Relaxed structures: amorphous Fe80B15Zr5

A learned potential made each cell by melting and quenching, and DFT then relaxed it at 0 K.

A cell of the glass, with its volume free (B16Fe83Zr5), relaxed in r2SCAN:
104
Lattice="10.5848 0 0 0 10.5848 0 0 0 10.5848" pbc="T T T"
B 1.336 2.563 0.166
B 3.811 9.761 0.153
Fe 2.749 0.909 0.273
Fe 5.436 4.61 0.283
Fe 5.697 0.523 0.379
Fe 1.407 9.474 0.35
Fe 7.321 6.702 0.466
Fe 7.473 9.295 0.465
Fe 7.863 4.102 0.615
Fe 4.207 2.629 0.681
Fe 0.301 0.908 0.945
Fe 8.142 1.367 1.057
Fe 10.181 3.361 1.09
Fe 1.831 4.496 1.052
Fe 3.893 6.381 1.211
Fe 9.572 7.987 1.226
Fe 5.231 8.516 1.177
Fe 1.139 6.972 1.336
Fe 6.164 2.666 1.938
B 1.925 0.133 2.023
Fe 9.043 5.663 2.077
Fe 2.952 8.635 2.129
Fe 4.042 0.155 2.213
Fe 2.066 2.312 2.337
Fe 6.427 5.33 2.414
Fe 8.995 10.048 2.375
Fe 3.924 4.36 2.481
Fe 6.502 0.02 2.637
Fe 0.653 9.228 2.696
Fe 8.293 3.338 2.866
Fe 10.272 1.664 3.003
Zr 7.41 7.895 3.06
Fe 2.301 6.421 3.267
Fe 4.69 7.105 3.326
B 4.976 9.176 3.287
B 8.266 1.145 3.36
Fe 4.35 2.075 3.457
Zr 0.421 4.424 3.559
Fe 10.116 7.216 3.613
Fe 2.092 0.181 4.045
Fe 5.638 3.93 4.226
Fe 8.441 5.281 4.362
B 4.054 5.491 4.397
Fe 6.692 1.866 4.548
Fe 2.871 3.77 4.65
Fe 9.991 10.46 4.607
Fe 3.304 8.687 4.749
Fe 9.023 2.455 4.925
Fe 6.198 6.042 4.905
Fe 7.573 10.2 4.854
Fe 4.898 0.165 4.977
B 3.079 1.695 5.074
Fe 0.98 2.098 5.139
Fe 0.855 8.573 5.109
Fe 5.784 8.461 5.167
Fe 2.317 6.511 5.586
B 4.405 6.902 5.648
B 9.844 4.179 5.759
Fe 7.949 7.336 5.846
Fe 10.251 6.348 5.909
Fe 4.703 2.485 6.041
Fe 4.279 4.812 6.296
Fe 2.871 0.097 6.406
Fe 1.276 4.456 6.392
Fe 8.773 0.835 6.61
Fe 0.609 0.279 6.713
Zr 7.394 4.151 6.664
Fe 6.64 1.539 6.939
Fe 2.455 2.526 7.11
Fe 4.204 8.712 7.099
Fe 6.548 9.66 7.09
Fe 10.25 2.612 7.337
Fe 5.915 6.674 7.253
Fe 1.602 8.418 7.329
Zr 9.372 8.925 7.342
B 10.021 4.772 7.387
Fe 3.469 6.513 7.748
B 2.725 4.519 7.917
Fe 1.037 6.163 8.091
B 8.244 2.193 8.188
Fe 8.916 6.42 8.202
B 9.871 0.55 8.391
Zr 4.585 1.047 8.502
Fe 4.886 4.096 8.469
B 0.562 9.851 8.704
Fe 7.153 8.033 8.804
Fe 2.629 9.846 8.878
Fe 7.555 0.291 9.024
Fe 1.211 1.258 9.017
Fe 8.946 4.073 8.984
Fe 6.97 5.307 9.111
Fe 0.775 3.976 9.176
Fe 2.9 3.007 9.408
Fe 5.237 9.149 9.361
Fe 5.15 6.734 9.612
Fe 0.344 7.899 9.561
Fe 6.687 2.622 9.687
Fe 9.509 1.998 9.834
Fe 3.069 5.332 9.801
B 8.877 7.881 9.882
Fe 2.921 7.784 9.958
B 1.194 5.97 10.133
Fe 9.6 9.999 10.186
Fe 9.728 5.829 10.399

A cell of the glass, with its volume free (B14Fe78Zr5), relaxed in r2SCAN:
97
Lattice="10.3717 0 0 0 10.3717 0 0 0 10.3717" pbc="T T T"
Fe 6.599 3.638 0.026
Fe 9.699 7.617 0.089
Fe 1.881 4.056 0.443
Fe 6.653 10.065 0.368
Fe 0.45 9.769 0.501
Fe 4.346 4.732 0.744
B 2.728 6.154 0.695
Fe 4.969 1.743 0.828
B 0.718 2.238 0.824
Fe 9.416 3.617 1.064
Fe 6.293 6.074 1.152
Fe 7.63 1.749 1.321
Fe 0.463 5.912 1.353
Fe 4.198 9.637 1.449
Fe 2.07 8.101 1.458
Fe 8.672 9.556 1.547
Fe 2.13 0.749 1.642
Fe 8.438 6.89 2.041
B 10.225 8.075 1.992
B 5.918 0.377 2.126
Fe 4.357 6.94 2.212
Fe 6.471 8.432 2.174
Fe 7.36 4.336 2.335
Fe 9.916 1.446 2.361
Fe 3.302 2.904 2.38
Fe 2.524 5.421 2.591
Fe 0.959 3.437 2.72
Fe 5.948 2.377 3.028
Fe 4.956 4.58 3.024
Fe 0.359 9.766 3.077
Fe 4.26 0.741 3.36
Fe 2.721 9.322 3.533
Fe 1.032 7.385 3.59
Fe 8.471 2.712 3.745
Fe 6.715 6.399 3.74
B 3.02 7.156 3.772
Zr 9.517 5.207 3.871
Zr 7.499 0.285 4.021
Fe 1.75 1.455 3.977
Fe 9.058 8.224 4.035
Fe 4.874 8.457 3.985
Fe 4.452 6.021 4.784
Fe 6.451 3.835 4.857
Fe 4.207 2.54 4.989
Fe 0.156 2.989 5.08
Zr 2.168 4.763 5.071
B 3.066 0.462 5.239
Fe 6.928 8.427 5.348
Fe 1.094 9.644 5.367
Fe 4.957 10.227 5.538
Fe 9.734 0.866 5.617
B 6.147 1.831 5.734
Fe 0.271 7.081 5.733
Fe 2.998 7.932 5.742
Fe 8.379 6.568 5.87
B 5.166 7.673 5.948
B 8.015 4.506 6.048
Fe 6.231 5.712 6.346
Fe 1.947 1.887 6.385
Fe 8.138 2.468 6.388
Fe 9.062 9.039 6.514
Fe 10.019 4.761 6.736
Fe 4.108 4.222 6.908
Fe 6.973 0.202 6.965
Fe 4.491 1.543 7.233
Fe 2.817 10.121 7.23
Fe 1.742 6.122 7.374
Fe 4.302 6.555 7.374
Fe 1.147 8.409 7.42
Fe 6.313 3.326 7.511
Fe 4.843 8.993 7.523
Fe 10.327 2.461 7.663
Fe 6.909 7.727 7.693
B 8.772 0.994 7.833
Fe 0.375 0.156 7.926
Fe 1.923 3.809 7.992
Fe 7.954 5.209 8.013
B 2.987 7.966 8.006
Fe 9.518 7.077 8.103
B 6.383 9.419 8.843
Fe 8.575 3.186 9.039
Fe 5.781 5.442 8.97
Fe 8.523 9.549 8.98
Fe 6.803 1.441 9.051
B 0.181 8.788 9.072
Fe 4.465 3.135 9.174
Fe 0.111 5.06 9.243
Fe 3.174 5.382 9.151
Fe 4.654 0.244 9.323
Zr 2.231 1.571 9.338
Fe 1.542 7.147 9.588
Fe 2.463 9.362 9.551
B 0.302 3.043 9.702
Fe 9.462 1.225 10.012
Zr 4.607 7.723 9.983
Fe 7.358 7.743 10.123
Fe 8.352 5.54 10.361

A cell of the glass, with its volume free (B16Fe82Zr5), relaxed in r2SCAN:
103
Lattice="10.5548 0 0 0 10.5548 0 0 0 10.5548" pbc="T T T"
Fe 5.616 7.574 0.15
Fe 5.229 10.481 0.071
Fe 0.896 0.161 0.295
Fe 10.168 2.306 0.412
Fe 7.829 6.522 0.642
Fe 1.808 8.437 0.587
Fe 2.146 2.544 0.82
Fe 1.238 4.908 0.984
Fe 8.871 0.061 1.154
Fe 3.113 0.381 1.244
Fe 9.348 4.559 1.2
Fe 3.734 6.086 1.171
B 6.77 0.612 1.355
B 3.69 3.84 1.374
Fe 10.38 6.903 1.43
Fe 5.302 2.294 1.5
Fe 3.999 8.596 1.659
Fe 6.481 9.105 1.71
Fe 8.06 2.333 1.891
Fe 8.597 8.297 1.925
B 1.332 1.029 2.24
Fe 7.194 4.544 2.203
Fe 0.451 9.422 2.245
Fe 0.404 3.023 2.52
Fe 6.152 6.713 2.491
Fe 1.918 7.138 2.653
Fe 5.053 0.367 2.779
Fe 4.893 4.431 2.92
B 8.554 6.259 2.874
Fe 3.016 2.304 3.046
Fe 2.42 4.741 2.971
Fe 9.811 0.998 3.102
Fe 0.082 5.401 3.23
Fe 7.361 0.098 3.348
B 9.219 9.622 3.359
Fe 5.277 8.691 3.738
Fe 6.407 2.75 3.787
Fe 8.926 3.801 3.771
Fe 10.138 7.751 3.841
B 1.117 1.485 3.926
Fe 4.05 6.547 3.904
Zr 2.801 9.993 3.923
Fe 7.701 8.117 4.138
B 8.216 1.805 4.179
Fe 6.971 5.316 4.494
Fe 0.927 3.637 4.757
Fe 0.42 10.017 4.753
Fe 4.389 1.692 4.903
Fe 3.372 4.117 4.995
Fe 9.192 5.981 5.201
Fe 9.954 1.866 5.323
Zr 1.623 6.477 5.279
Fe 8.698 10.214 5.374
Fe 5.862 7.139 5.502
Fe 5.538 10.05 5.621
Fe 3.75 8.273 5.744
Fe 6.885 1.444 5.811
Fe 2.021 1.637 5.756
Fe 5.573 3.752 5.874
Fe 8.131 3.584 6.132
B 10.44 4.647 6.319
B 1.676 8.985 6.326
Fe 10.35 8.199 6.358
B 3.444 2.807 6.566
Fe 4.09 5.953 6.63
Fe 7.915 7.81 6.563
B 7.285 10.012 6.823
Fe 0.266 0.249 6.988
Fe 1.883 4.059 6.989
Fe 3.108 10.261 6.978
Fe 4.763 1.544 7.219
Fe 10.385 2.854 7.431
Fe 6.488 5.552 7.397
Fe 8.487 1.35 7.494
Fe 8.933 5.472 7.596
Fe 0.649 6.146 7.666
Fe 2.66 7.67 7.827
Fe 4.3 3.935 7.993
Fe 8.833 9.459 8.028
Fe 6.645 2.975 8.072
Zr 5.406 8.507 8.089
B 2.605 5.467 8.194
B 9.792 7.574 8.256
Fe 6.434 0.445 8.377
Fe 0.894 9.128 8.555
B 4.363 0.259 8.688
Zr 2.083 1.644 8.705
Fe 7.903 7.289 8.963
Fe 4.281 6.174 9.111
B 6.224 6.436 9.203
Fe 9.747 0.61 9.321
Fe 8.732 3.672 9.341
Fe 0.658 4.048 9.368
Fe 3.079 9.662 9.64
Fe 4.686 2.093 9.713
Fe 9.906 6.094 9.784
Fe 1.845 6.521 9.856
Fe 3.061 4.222 9.972
Fe 7.501 9.454 10.116
Fe 7.346 1.681 10.197
B 3.621 7.74 10.177
Fe 9.876 8.61 10.334
Zr 5.951 4.434 10.475

A cell of the glass, with its volume free (B14Fe78Zr5), relaxed in r2SCAN:
97
Lattice="10.3851 0 0 0 10.3851 0 0 0 10.3851" pbc="T T T"
Fe 0.29 2.826 0.161
Fe 5.18 9.897 0.53
Fe 2.178 4.462 0.556
Fe 4.246 5.832 0.612
Fe 8.053 3.398 0.675
B 8.05 5.55 0.779
Fe 9.579 7.237 0.825
Fe 1.79 6.803 1.345
Fe 9.118 9.838 1.351
Zr 6.729 7.555 1.506
Fe 3.897 7.977 1.507
Fe 7.019 0.457 1.641
B 8.781 1.704 1.621
Fe 2.662 2.349 1.556
Fe 10.228 4.992 1.566
Fe 5.052 1.845 1.75
B 4.039 4.103 1.797
Fe 6.113 4.595 1.826
Fe 0.962 9.002 1.875
Fe 3.065 0.062 2.006
B 0.975 3.357 2.127
Fe 0.432 1.214 2.177
Fe 2.324 4.753 2.852
Fe 8.398 5.477 2.933
Fe 7.222 2.83 2.957
Fe 9.538 3.159 2.956
Fe 5.196 9.326 3.03
Fe 8.902 8.185 3.095
Fe 4.654 6.218 3.16
Fe 0.428 6.673 3.238
B 10.091 9.859 3.304
Fe 8.593 0.812 3.468
Fe 2.614 8.47 3.483
B 7.231 9.476 3.489
Fe 6.248 0.936 4.05
Fe 1.688 2.675 3.983
Zr 4.367 3.175 4.072
Fe 1.359 0.275 4.191
Fe 6.541 4.93 4.311
Fe 2.671 6.284 4.447
Fe 6.679 7.498 4.428
Fe 3.888 0.297 4.531
Fe 0.307 4.658 4.536
Fe 0.481 8.509 4.691
B 6.589 2.788 4.992
Fe 9.955 1.877 5.068
Fe 9.138 6.634 5.076
Fe 4.285 8.122 5.078
Fe 8.675 9.529 5.146
Fe 8.439 3.824 5.48
Fe 6.27 9.608 5.606
Fe 4.73 5.871 5.825
Fe 2.447 1.641 6.016
Fe 2.861 4.251 5.979
Fe 2.276 9.295 5.985
Fe 7.743 1.547 6.223
Fe 7.297 5.916 6.333
B 7.713 8.019 6.285
Fe 5.21 1.346 6.438
Fe 0.751 3.318 6.538
Fe 5.694 3.768 6.546
B 4.395 9.65 6.5
Zr 1.514 6.515 6.61
Fe 0.099 0.224 6.845
Fe 9.73 8.173 6.954
Fe 5.799 7.753 7.051
Fe 9.606 5.234 7.168
Fe 7.915 9.898 7.604
Fe 3.568 8.026 7.657
B 5.926 5.611 7.823
Fe 3.082 0.24 7.869
Fe 3.596 2.821 7.932
Fe 9.333 2.551 8.031
Fe 7.55 4.14 8.026
Fe 3.916 5.409 8.207
Fe 1.381 8.905 8.264
Fe 1.218 1.716 8.423
Fe 5.375 9.798 8.396
B 5.408 3.963 8.523
Fe 1.401 4.394 8.598
Fe 0.113 6.894 8.844
Zr 7.842 7.041 8.799
Zr 6.415 1.821 9.18
Fe 9.657 9.219 9.334
Fe 2.461 6.774 9.477
Fe 9.312 4.821 9.608
Fe 5.111 7.571 9.561
B 2.361 2.771 9.774
Fe 6.341 5.107 9.91
Fe 7.337 9.532 9.935
Fe 3.675 1.146 10.004
Fe 9.042 1.101 9.982
Fe 3.105 9.116 9.968
Fe 4.338 3.484 10.219
B 0.74 5.641 10.23
B 1.024 8.309 10.245
Fe 1.233 0.279 10.356
